Relaxed surfaces of Y2AlSi (Amm2)

Miller indices refer to the conventional cell with roughly a = 4.0 Å, b = 4.4 Å, c = 10.8 Å. A slab's termination, or an adsorbate's site, needn't be the most stable one. Unless it was free, the lattice is the bulk crystal's, which may come from another functional.

A (001) slab (2 Al, 2 Si and 4 Y atoms, net moment 0.7 μB), relaxed in r2SCAN with the first 4 atoms held:
8
Lattice="3.9867 0 0 0 4.3265 0 0 0 23.8308" pbc="T T F"
Al 0 2.163 9.954
Y 1.993 0 10.739
Y 0 2.163 13.091
Si 1.993 0 13.829
Y 0 0 7.766
Si 1.993 2.163 8.34
Al 0 0 15.421
Y 1.993 2.163 16.032
